Relaxed crystal structures

Ba2CdO3 (Immm), relaxed in r2SCAN+rVV10:
{"group": "Immm", "cell": {"a": 3.682, "b": 4.374, "c": 13.837}, "sites": [["Cd", "2a", 0, 0, 0], ["Ba", "4i", 0, 0, 0.3491], ["O", "4i", 0, 0, 0.1604], ["O", "2d", 0.5, 0, 0.5]]}

Ba2ZnO3 (Immm), relaxed in r2SCAN+rVV10:
{"group": "Immm", "cell": {"a": 3.706, "b": 4.257, "c": 13.202}, "sites": [["Zn", "2a", 0, 0, 0], ["Ba", "4i", 0, 0, 0.3527], ["O", "4i", 0, 0, 0.1484], ["O", "2d", 0.5, 0, 0.5]]}

Ra2CdO3 (Immm), relaxed in r2SCAN+rVV10:
{"group": "Immm", "cell": {"a": 3.816, "b": 4.472, "c": 14.096}, "sites": [["Cd", "2a", 0, 0, 0], ["Ra", "4i", 0, 0, 0.3505], ["O", "4i", 0, 0, 0.1564], ["O", "2d", 0.5, 0, 0.5]]}

Ra2CdO3 (Imm2), relaxed in r2SCAN+rVV10:
{"group": "Imm2", "cell": {"a": 4.466, "b": 14.032, "c": 3.859}, "sites": [["Ra", "4d", 0, 0.35, 0], ["Cd", "2a", 0, 0, 0.015], ["O", "2b", 0, 0.5, 0.4463], ["O", "4d", 0, 0.1555, 0.0686]]}

Ba2CdO3 (Imm2), relaxed in r2SCAN+rVV10:
{"group": "Imm2", "cell": {"a": 4.366, "b": 13.76, "c": 3.745}, "sites": [["Ba", "4d", 0, 0.3484, 0], ["Cd", "2a", 0, 0, 0.0172], ["O", "2b", 0, 0.5, 0.4256], ["O", "4d", 0, 0.1589, 0.0835]]}

Ba2CdO3 (Cmc21), relaxed in r2SCAN:
{"group": "Cmc2_1", "cell": {"a": 13.977, "b": 5.716, "c": 6.015}, "sites": [["Ba", "8b", 0.1558, 0.248, 0.5], ["Cd", "4a", 0, 0.2263, -0.0148], ["O", "4a", 0, 0.1315, 0.3365], ["O", "8b", 0.1537, 0.2962, 0.9383]]}

Ba2HgO3 (Imm2), relaxed in r2SCAN:
{"group": "Imm2", "cell": {"a": 4.779, "b": 13.125, "c": 3.789}, "sites": [["Ba", "4d", 0, 0.3527, 0], ["Hg", "2a", 0, 0, 0.1015], ["O", "2b", 0, 0.5, 0.4398], ["O", "4d", 0, 0.1593, 0.1443]]}

Ba2HgO3 (R-3m), relaxed in r2SCAN:
{"group": "R-3m", "cell": {"a": 4.03, "c": 29.068}, "sites": [["Hg", "3a", 0, 0, 0], ["Ba", "6c", 0, 0, 0.2208], ["O", "6c", 0, 0, 0.0676], ["O", "3b", 0, 0, 0.5]]}

Ra2CdO3 (Cmc21), relaxed in r2SCAN+rVV10:
{"group": "Cmc2_1", "cell": {"a": 13.443, "b": 5.93, "c": 6.224}, "sites": [["Ra", "8b", 0.1485, 0.2168, 0.5], ["Cd", "4a", 0, 0.2622, 0.9764], ["O", "4a", 0, 0.0333, 0.2518], ["O", "8b", 0.1555, 0.3306, 0.942]]}

Ba2CdO3 (Pnma), relaxed in r2SCAN+rVV10:
{"group": "Pnma", "cell": {"a": 6.058, "b": 13.209, "c": 5.736}, "sites": [["Ba", "8d", 0.7636, 0.3981, 0.4616], ["Cd", "4c", 0.2427, 0.25, 0.5249], ["O", "4c", 0.5142, 0.25, 0.2766], ["O", "8d", 0.2144, 0.4087, 0.5815]]}

Ra2CdO3 (C2/c), relaxed in r2SCAN+rVV10:
{"group": "C2/c", "cell": {"a": 6.153, "b": 12.027, "c": 13.12, "beta": 94.14}, "sites": [["Ra", "8f", 0.2296, 0.1049, 0.4229], ["Ra", "8f", 0.2293, 0.2074, 0.8491], ["Cd", "8f", 0.2157, 0.4945, 0.3385], ["O", "4e", 0, 0.6118, 0.25], ["O", "4e", 0, 0.9882, 0.25], ["O", "8f", 0.1694, 0.3198, 0.3714], ["O", "8f", 0.2133, 0.1019, 0.0281]]}

Ra2CdO3 (Pnma), relaxed in r2SCAN+rVV10:
{"group": "Pnma", "cell": {"a": 8.033, "b": 3.851, "c": 15.116}, "sites": [["Ra", "4c", 0.0956, 0.25, 0.2177], ["Ra", "4c", 0.2099, 0.25, 0.9472], ["Cd", "4c", 0.1055, 0.25, 0.617], ["O", "4c", 0.0316, 0.25, 0.4028], ["O", "4c", 0.1597, 0.25, 0.7637], ["O", "4c", 0.3637, 0.25, 0.5691]]}

Ra2CdO3 (Pnma), relaxed in r2SCAN+rVV10:
{"group": "Pnma", "cell": {"a": 10.819, "b": 3.857, "c": 11.41}, "sites": [["Ra", "4c", 0.1625, 0.25, 0.474], ["Ra", "4c", 0.5115, 0.25, 0.664], ["Cd", "4c", 0.2544, 0.25, 0.2009], ["O", "4c", 0.1301, 0.25, 0.0531], ["O", "4c", 0.4425, 0.25, 0.1355], ["O", "4c", 0.279, 0.25, 0.796]]}
